Relaxed structures from a DFT study of SiCl3OC(CH3)(CHC(CH3)(O)) adsorbed on Si-terminated CoSi2(111)

They can include metastable forms and reference structures, such as a clean host or a free molecule. Learned potentials proposed many of the starting structures, and made any amorphous part.

A slab (C5Cl3Co48H7O2Si97), relaxed in rev-vdW-DF2 with the first 72 atoms held:
162
Lattice="13.1029 0 0 -6.5515 11.3475 0 0 0 30" pbc="T T F"
Si 4.368 0 6
Si 10.919 0 6
Si 1.092 1.891 6
Si 7.643 1.891 6
Si -2.184 3.783 6
Si 4.368 3.783 6
Si 1.092 5.674 6
Si 7.643 5.674 6
Si -2.184 7.565 6
Si 4.368 7.565 6
Si -5.46 9.456 6
Si 1.092 9.456 6
Co 2.184 0 6.772
Co 8.735 0 6.772
Co -1.092 1.891 6.772
Co 5.46 1.891 6.772
Co 2.184 3.783 6.772
Co 8.735 3.783 6.772
Co -1.092 5.674 6.772
Co 5.459 5.674 6.772
Co -4.368 7.565 6.772
Co 2.184 7.565 6.772
Co -1.092 9.456 6.772
Co 5.459 9.456 6.772
Si 0 0 7.544
Si 6.551 0 7.544
Si 3.276 1.891 7.544
Si 9.827 1.891 7.544
Si 0 3.783 7.544
Si 6.551 3.783 7.544
Si -3.276 5.674 7.544
Si 3.276 5.674 7.544
Si 0 7.565 7.544
Si 6.551 7.565 7.544
Si -3.276 9.456 7.544
Si 3.276 9.456 7.544
Si 2.184 0 9.088
Si 8.735 0 9.088
Si -1.092 1.891 9.088
Si 5.46 1.891 9.088
Si 2.184 3.783 9.088
Si 8.735 3.783 9.088
Si -1.092 5.674 9.088
Si 5.459 5.674 9.088
Si -4.368 7.565 9.088
Si 2.184 7.565 9.088
Si -1.092 9.456 9.088
Si 5.459 9.456 9.088
Co 0 0 9.861
Co 6.551 0 9.861
Co 3.276 1.891 9.861
Co 9.827 1.891 9.861
Co 0 3.783 9.861
Co 6.551 3.783 9.861
Co -3.276 5.674 9.861
Co 3.276 5.674 9.861
Co 0 7.565 9.861
Co 6.551 7.565 9.861
Co -3.276 9.456 9.861
Co 3.276 9.456 9.861
Si 4.368 0 10.633
Si 10.919 0 10.633
Si 1.092 1.891 10.633
Si 7.643 1.891 10.633
Si -2.184 3.783 10.633
Si 4.368 3.783 10.633
Si 1.092 5.674 10.633
Si 7.643 5.674 10.633
Si -2.184 7.565 10.633
Si 4.368 7.565 10.633
Si -5.46 9.456 10.633
Si 1.092 9.456 10.633
Si 6.53 0.001 12.19
Si 3.271 1.882 12.189
Si 9.818 1.893 12.181
Si 0.012 3.758 12.192
Si 6.553 3.787 12.182
Si 3.281 5.671 12.181
Si 9.818 5.679 12.178
Si 0.007 7.559 12.181
Si 6.566 7.59 12.187
Si -3.284 9.459 12.177
Si 3.284 9.451 12.179
Si -6.548 11.343 12.172
Co 7.634 1.891 12.941
Co 4.371 3.778 12.928
Co 10.91 3.792 12.922
Co 1.096 5.663 12.935
Co 7.642 5.686 12.932
Co -2.186 7.562 12.925
Co 4.375 7.563 12.928
Co 1.104 9.456 12.929
Co 4.364 11.344 12.924
Co 1.108 1.855 12.994
Co -5.445 9.485 12.986
Co -2.216 11.346 12.988
Si 8.728 0.005 13.702
Si 5.451 1.892 13.718
Si 12.002 1.89 13.661
Si 2.193 3.773 13.703
Si 8.727 3.79 13.713
Si -1.085 5.667 13.695
Si 5.465 5.678 13.708
Si -4.361 7.576 13.711
Si 2.195 7.557 13.711
Si -1.093 9.449 13.657
Si 5.46 9.462 13.698
Si -4.368 11.339 13.851
Si 10.893 0.016 15.226
Si 4.385 3.8 15.233
Si 10.884 3.823 15.229
Si 1.109 5.676 15.248
Si 7.644 5.692 15.244
Si -2.156 7.542 15.232
Si 4.381 7.567 15.239
Si 1.154 9.446 15.237
Si 1.089 1.837 15.336
Si 7.642 1.91 15.254
Si -5.46 9.484 15.311
Si -2.212 11.321 15.326
Co 11.966 1.941 15.921
Co -1.021 9.437 15.914
Co 8.739 0.012 16.011
Co 5.455 1.888 16.019
Co 2.189 3.772 15.992
Co 8.715 3.81 16.025
Co -1.081 5.673 16
Co 5.466 5.678 16.011
Co 2.212 7.549 16.023
Co -4.346 7.579 15.999
Co 5.448 9.476 15.979
Co -4.367 11.301 16.309
Si -0.004 3.788 16.629
Si 0.016 11.344 16.646
Si 12.94 0.078 16.745
Si 3.302 1.94 16.653
Si 9.813 1.916 16.666
Si 6.537 3.787 16.715
Si -3.264 5.686 16.708
Si 3.291 5.655 16.703
Si 0.026 7.557 16.675
Si 6.555 7.571 16.664
Si -3.119 9.351 16.735
Si 3.277 9.462 16.69
H -5.348 9.632 18.196
O -2.921 9.735 18.417
C -5.062 10.681 18.352
C 0.271 0.147 18.672
C -3.704 10.826 18.67
O 0.622 1.476 19.075
H 4.524 0.701 19.2
H 5.613 9.801 19.225
C 3.503 0.488 19.55
H 2.93 1.417 19.628
C 5.851 10.801 19.612
H 11.458 0.016 19.68
Cl 11.208 2.978 19.997
Cl 1.213 4.181 20.026
Si 0.079 2.498 20.212
H 3.587 0.038 20.556
H 6.284 10.695 20.62
Cl 0.359 1.752 22.101

A slab (C5Cl3Co48H7O2Si97), relaxed in rev-vdW-DF2 with the first 72 atoms held:
162
Lattice="13.1029 0 0 -6.5515 11.3475 0 0 0 30" pbc="T T F"
Si 4.368 0 6
Si 10.919 0 6
Si 1.092 1.891 6
Si 7.643 1.891 6
Si -2.184 3.783 6
Si 4.368 3.783 6
Si 1.092 5.674 6
Si 7.643 5.674 6
Si -2.184 7.565 6
Si 4.368 7.565 6
Si -5.46 9.456 6
Si 1.092 9.456 6
Co 2.184 0 6.772
Co 8.735 0 6.772
Co -1.092 1.891 6.772
Co 5.46 1.891 6.772
Co 2.184 3.783 6.772
Co 8.735 3.783 6.772
Co -1.092 5.674 6.772
Co 5.459 5.674 6.772
Co -4.368 7.565 6.772
Co 2.184 7.565 6.772
Co -1.092 9.456 6.772
Co 5.459 9.456 6.772
Si 0 0 7.544
Si 6.551 0 7.544
Si 3.276 1.891 7.544
Si 9.827 1.891 7.544
Si 0 3.783 7.544
Si 6.551 3.783 7.544
Si -3.276 5.674 7.544
Si 3.276 5.674 7.544
Si 0 7.565 7.544
Si 6.551 7.565 7.544
Si -3.276 9.456 7.544
Si 3.276 9.456 7.544
Si 2.184 0 9.088
Si 8.735 0 9.088
Si -1.092 1.891 9.088
Si 5.46 1.891 9.088
Si 2.184 3.783 9.088
Si 8.735 3.783 9.088
Si -1.092 5.674 9.088
Si 5.459 5.674 9.088
Si -4.368 7.565 9.088
Si 2.184 7.565 9.088
Si -1.092 9.456 9.088
Si 5.459 9.456 9.088
Co 0 0 9.861
Co 6.551 0 9.861
Co 3.276 1.891 9.861
Co 9.827 1.891 9.861
Co 0 3.783 9.861
Co 6.551 3.783 9.861
Co -3.276 5.674 9.861
Co 3.276 5.674 9.861
Co 0 7.565 9.861
Co 6.551 7.565 9.861
Co -3.276 9.456 9.861
Co 3.276 9.456 9.861
Si 4.368 0 10.633
Si 10.919 0 10.633
Si 1.092 1.891 10.633
Si 7.643 1.891 10.633
Si -2.184 3.783 10.633
Si 4.368 3.783 10.633
Si 1.092 5.674 10.633
Si 7.643 5.674 10.633
Si -2.184 7.565 10.633
Si 4.368 7.565 10.633
Si -5.46 9.456 10.633
Si 1.092 9.456 10.633
Si 3.274 1.899 12.18
Si 9.828 1.88 12.181
Si -0.003 3.791 12.179
Si 6.566 3.804 12.191
Si -3.276 5.677 12.172
Si 3.274 5.678 12.182
Si -0.029 7.563 12.188
Si 6.559 7.563 12.187
Si -3.278 9.444 12.177
Si 3.27 9.453 12.182
Si -0.005 11.335 12.178
Si 6.559 11.325 12.19
Co 1.083 1.9 12.928
Co 7.637 1.877 12.919
Co -2.183 3.779 12.925
Co 4.374 3.79 12.936
Co 1.089 5.679 12.929
Co 4.369 7.568 12.928
Co 1.081 9.449 12.931
Co -2.185 11.345 12.926
Co 4.371 11.337 12.942
Co 7.666 5.704 12.995
Co -2.216 7.562 12.985
Co 7.659 9.426 12.988
Si 2.186 0.002 13.657
Si 5.461 1.898 13.694
Si 12.009 1.882 13.702
Si 2.184 3.794 13.709
Si 8.737 3.772 13.664
Si -1.1 5.669 13.697
Si 5.463 5.684 13.706
Si 2.176 7.567 13.707
Si 5.462 9.446 13.719
Si -1.105 9.455 13.709
Si 2.18 11.335 13.713
Si -4.361 7.568 13.851
Si 4.374 0.033 15.233
Si 7.627 1.843 15.226
Si 1.07 1.948 15.235
Si 4.359 3.795 15.249
Si 10.921 3.753 15.228
Si 1.086 5.684 15.241
Si 4.345 7.571 15.235
Si 1.077 9.449 15.244
Si 7.691 5.697 15.335
Si -2.208 7.55 15.312
Si -5.423 9.444 15.324
Si 4.352 11.337 15.255
Co 2.164 0.069 15.914
Co 8.714 3.717 15.925
Co 5.454 1.899 15.998
Co 11.998 1.887 16.011
Co 2.183 3.811 16.021
Co -1.103 5.653 15.978
Co 5.465 5.682 15.996
Co 2.176 7.569 16.011
Co -1.116 9.466 15.997
Co 5.463 9.453 16.02
Co 2.168 11.318 16.025
Co -4.33 7.587 16.308
Si -0.006 0.016 16.643
Si 6.549 3.774 16.631
Si 6.533 0.004 16.707
Si 3.272 1.915 16.675
Si 9.814 1.867 16.669
Si -0.006 3.78 16.686
Si 9.843 5.493 16.746
Si 3.282 5.695 16.702
Si -0.007 7.566 16.662
Si 6.495 7.561 16.656
Si 3.278 9.443 16.714
Si -3.261 9.644 16.737
H -2.392 7.581 18.193
C -3.442 7.3 18.353
O -3.701 9.626 18.418
C 9.57 5.839 18.672
C -4.246 8.402 18.679
O 8.245 5.474 19.078
H -1.461 5.645 19.226
H 6.961 9.238 19.219
C -2.446 5.346 19.611
H 7.144 7.499 19.645
C 7.658 8.461 19.565
H 10.647 4.247 19.677
Cl 8.215 2.544 20.003
Cl 5.61 4.623 20.026
Si 7.634 4.492 20.215
H -2.571 5.771 20.62
H 8.012 8.759 20.569
Cl 8.136 5.113 22.103

A slab (C5Cl3Co48H7O2Si97), relaxed in rev-vdW-DF2 with the first 72 atoms held:
162
Lattice="13.1029 0 0 -6.5515 11.3475 0 0 0 30" pbc="T T F"
Si 4.368 0 6
Si 10.919 0 6
Si 1.092 1.891 6
Si 7.643 1.891 6
Si -2.184 3.783 6
Si 4.368 3.783 6
Si 1.092 5.674 6
Si 7.643 5.674 6
Si -2.184 7.565 6
Si 4.368 7.565 6
Si -5.46 9.456 6
Si 1.092 9.456 6
Co 2.184 0 6.772
Co 8.735 0 6.772
Co -1.092 1.891 6.772
Co 5.46 1.891 6.772
Co 2.184 3.783 6.772
Co 8.735 3.783 6.772
Co -1.092 5.674 6.772
Co 5.459 5.674 6.772
Co -4.368 7.565 6.772
Co 2.184 7.565 6.772
Co -1.092 9.456 6.772
Co 5.459 9.456 6.772
Si 0 0 7.544
Si 6.551 0 7.544
Si 3.276 1.891 7.544
Si 9.827 1.891 7.544
Si 0 3.783 7.544
Si 6.551 3.783 7.544
Si -3.276 5.674 7.544
Si 3.276 5.674 7.544
Si 0 7.565 7.544
Si 6.551 7.565 7.544
Si -3.276 9.456 7.544
Si 3.276 9.456 7.544
Si 2.184 0 9.088
Si 8.735 0 9.088
Si -1.092 1.891 9.088
Si 5.46 1.891 9.088
Si 2.184 3.783 9.088
Si 8.735 3.783 9.088
Si -1.092 5.674 9.088
Si 5.459 5.674 9.088
Si -4.368 7.565 9.088
Si 2.184 7.565 9.088
Si -1.092 9.456 9.088
Si 5.459 9.456 9.088
Co 0 0 9.861
Co 6.551 0 9.861
Co 3.276 1.891 9.861
Co 9.827 1.891 9.861
Co 0 3.783 9.861
Co 6.551 3.783 9.861
Co -3.276 5.674 9.861
Co 3.276 5.674 9.861
Co 0 7.565 9.861
Co 6.551 7.565 9.861
Co -3.276 9.456 9.861
Co 3.276 9.456 9.861
Si 4.368 0 10.633
Si 10.919 0 10.633
Si 1.092 1.891 10.633
Si 7.643 1.891 10.633
Si -2.184 3.783 10.633
Si 4.368 3.783 10.633
Si 1.092 5.674 10.633
Si 7.643 5.674 10.633
Si -2.184 7.565 10.633
Si 4.368 7.565 10.633
Si -5.46 9.456 10.633
Si 1.092 9.456 10.633
Si 6.549 0.006 12.181
Si 3.271 1.896 12.178
Si 9.837 1.911 12.188
Si -0.005 3.787 12.178
Si 6.549 3.786 12.181
Si -3.269 5.675 12.186
Si 3.247 5.672 12.187
Si -0.005 7.556 12.175
Si 6.553 7.56 12.181
Si -3.261 9.429 12.193
Si 3.27 9.444 12.179
Si 6.553 11.335 12.181
Co 4.36 0.007 12.924
Co 1.087 1.888 12.927
Co 7.647 1.898 12.936
Co 4.363 3.786 12.931
Co 7.645 5.674 12.93
Co 4.366 7.557 12.928
Co -5.45 9.446 12.937
Co 1.086 9.454 12.929
Co 4.361 11.334 12.918
Co -2.172 3.811 12.983
Co 1.057 5.675 12.992
Co -2.163 7.53 12.998
Si 8.735 0.006 13.692
Si 5.458 1.896 13.709
Si 12.01 1.886 13.669
Si 2.172 3.778 13.681
Si 8.734 3.791 13.717
Si 5.455 5.673 13.706
Si 2.178 7.569 13.689
Si 8.739 7.554 13.719
Si 5.462 9.447 13.707
Si -1.093 9.46 13.68
Si -4.368 11.339 13.7
Si -1.086 5.665 13.853
Si 4.355 0.035 15.232
Si 1.093 1.866 15.237
Si 7.632 1.899 15.249
Si 4.376 3.791 15.241
Si 7.623 5.675 15.234
Si 4.373 7.565 15.241
Si 7.64 9.449 15.25
Si 1.093 9.485 15.238
Si 4.354 11.308 15.224
Si -2.174 3.788 15.313
Si 1.074 5.687 15.332
Si -2.139 7.539 15.338
Co 11.989 1.835 15.935
Co 2.185 3.776 15.947
Co -1.106 9.503 15.949
Co 8.73 0.01 15.99
Co 5.452 1.91 16.02
Co 8.726 3.778 16.017
Co 5.458 5.679 16.014
Co -4.359 7.562 16.016
Co 2.186 7.587 15.965
Co 5.465 9.441 16.017
Co -4.374 11.344 16.007
Co -1.051 5.639 16.294
Si -3.278 9.473 16.646
Si 6.543 0.017 16.666
Si 3.267 1.891 16.682
Si 9.83 1.88 16.669
Si 0.008 3.62 16.709
Si 6.548 3.794 16.712
Si 3.275 5.678 16.652
Si 9.732 5.662 16.67
Si 6.559 7.557 16.709
Si 3.279 9.468 16.671
Si 6.546 11.339 16.686
Si 0.041 7.713 16.765
H -1.428 5.601 18.111
O 0.161 3.572 18.433
C -0.363 5.852 18.433
C -0.141 7.316 18.695
H -2.244 7.771 18.884
C 0.303 4.779 19
O 1.115 7.512 19.358
C -1.301 7.988 19.409
H -1.178 9.081 19.435
H 2.252 4.954 19.839
Cl 1.364 10.513 19.96
C 1.215 4.776 20.177
Cl 3.771 8.232 20.331
H -1.387 7.6 20.437
Si 1.761 8.557 20.403
H 1.186 3.776 20.632
H 0.959 5.537 20.919
Cl 1.095 8.2 22.31

A slab (C5Cl3Co48H7O2Si97), relaxed in rev-vdW-DF2 with the first 72 atoms held:
162
Lattice="13.1029 0 0 -6.5515 11.3475 0 0 0 30" pbc="T T F"
Si 4.368 0 6
Si 10.919 0 6
Si 1.092 1.891 6
Si 7.643 1.891 6
Si -2.184 3.783 6
Si 4.368 3.783 6
Si 1.092 5.674 6
Si 7.643 5.674 6
Si -2.184 7.565 6
Si 4.368 7.565 6
Si -5.46 9.456 6
Si 1.092 9.456 6
Co 2.184 0 6.772
Co 8.735 0 6.772
Co -1.092 1.891 6.772
Co 5.46 1.891 6.772
Co 2.184 3.783 6.772
Co 8.735 3.783 6.772
Co -1.092 5.674 6.772
Co 5.459 5.674 6.772
Co -4.368 7.565 6.772
Co 2.184 7.565 6.772
Co -1.092 9.456 6.772
Co 5.459 9.456 6.772
Si 0 0 7.544
Si 6.551 0 7.544
Si 3.276 1.891 7.544
Si 9.827 1.891 7.544
Si 0 3.783 7.544
Si 6.551 3.783 7.544
Si -3.276 5.674 7.544
Si 3.276 5.674 7.544
Si 0 7.565 7.544
Si 6.551 7.565 7.544
Si -3.276 9.456 7.544
Si 3.276 9.456 7.544
Si 2.184 0 9.088
Si 8.735 0 9.088
Si -1.092 1.891 9.088
Si 5.46 1.891 9.088
Si 2.184 3.783 9.088
Si 8.735 3.783 9.088
Si -1.092 5.674 9.088
Si 5.459 5.674 9.088
Si -4.368 7.565 9.088
Si 2.184 7.565 9.088
Si -1.092 9.456 9.088
Si 5.459 9.456 9.088
Co 0 0 9.861
Co 6.551 0 9.861
Co 3.276 1.891 9.861
Co 9.827 1.891 9.861
Co 0 3.783 9.861
Co 6.551 3.783 9.861
Co -3.276 5.674 9.861
Co 3.276 5.674 9.861
Co 0 7.565 9.861
Co 6.551 7.565 9.861
Co -3.276 9.456 9.861
Co 3.276 9.456 9.861
Si 4.368 0 10.633
Si 10.919 0 10.633
Si 1.092 1.891 10.633
Si 7.643 1.891 10.633
Si -2.184 3.783 10.633
Si 4.368 3.783 10.633
Si 1.092 5.674 10.633
Si 7.643 5.674 10.633
Si -2.184 7.565 10.633
Si 4.368 7.565 10.633
Si -5.46 9.456 10.633
Si 1.092 9.456 10.633
Si 0.01 -0.001 12.179
Si 3.286 1.865 12.187
Si 9.835 1.896 12.181
Si 0.001 3.783 12.181
Si 6.546 3.774 12.177
Si -3.262 5.699 12.191
Si 3.271 5.669 12.181
Si -0.007 7.568 12.186
Si 6.545 7.558 12.182
Si -3.271 9.454 12.174
Si 3.252 9.453 12.189
Si -0.007 11.336 12.178
Co 10.931 -0.001 12.92
Co 1.096 1.891 12.93
Co 7.645 1.887 12.927
Co -2.182 3.794 12.937
Co 4.364 3.775 12.93
Co 1.088 5.673 12.929
Co 7.639 5.662 12.922
Co 4.359 7.564 12.937
Co 7.644 9.45 12.929
Co -2.167 7.599 12.999
Co 1.06 9.45 12.981
Co -2.171 11.315 12.992
Si 8.737 0 13.667
Si -1.088 1.896 13.708
Si 5.465 1.882 13.68
Si 2.185 3.777 13.707
Si 8.74 3.785 13.699
Si -1.087 5.681 13.721
Si 5.454 5.667 13.709
Si 2.175 7.557 13.714
Si 8.73 7.561 13.682
Si 5.453 9.452 13.694
Si -4.371 11.338 13.691
Si -1.089 9.464 13.853
Si 10.96 0.007 15.226
Si 1.089 1.897 15.243
Si 7.665 1.903 15.238
Si -2.175 3.784 15.249
Si 4.356 3.785 15.239
Si 7.619 5.645 15.23
Si 1.102 5.655 15.234
Si 4.367 7.551 15.25
Si 7.617 9.444 15.237
Si -2.184 7.616 15.338
Si 1.081 9.462 15.312
Si -2.187 11.326 15.333
Co 8.792 0.007 15.932
Co 5.463 1.895 15.946
Co -1.083 1.903 16.018
Co 2.18 3.779 16.015
Co 8.74 3.778 16.003
Co -1.095 5.682 16.018
Co 5.446 5.656 16.02
Co 8.7 7.528 15.953
Co 2.19 7.558 16.013
Co 5.453 9.446 15.995
Co -4.39 11.337 15.967
Co -1.085 9.507 16.293
Si 9.813 5.662 16.65
Si 6.687 0.088 16.709
Si 3.272 1.889 16.652
Si 9.835 1.89 16.684
Si 0.003 3.791 16.711
Si 6.557 3.774 16.684
Si 3.266 5.666 16.71
Si 0.056 7.488 16.669
Si 6.54 7.548 16.668
Si 3.282 9.464 16.665
Si 6.54 11.346 16.671
Si -3.425 9.416 16.766
H -0.866 9.2 18.11
O 6.652 0.241 18.432
C -1.614 9.997 18.436
C -2.993 9.46 18.697
H -2.338 7.41 18.89
C -1.015 11.111 19
H -4.006 7.682 19.438
C -2.998 8.12 19.412
O -3.791 10.451 19.357
H 4.411 1.367 19.836
Cl 6.587 9.171 19.965
C 5.082 0.558 20.176
Cl 0.811 1.048 20.326
H -2.619 8.241 20.441
Si -5.019 10.492 20.403
H 5.963 1.032 20.63
H -2.001 11.305 20.919
Cl -4.375 10.099 22.311
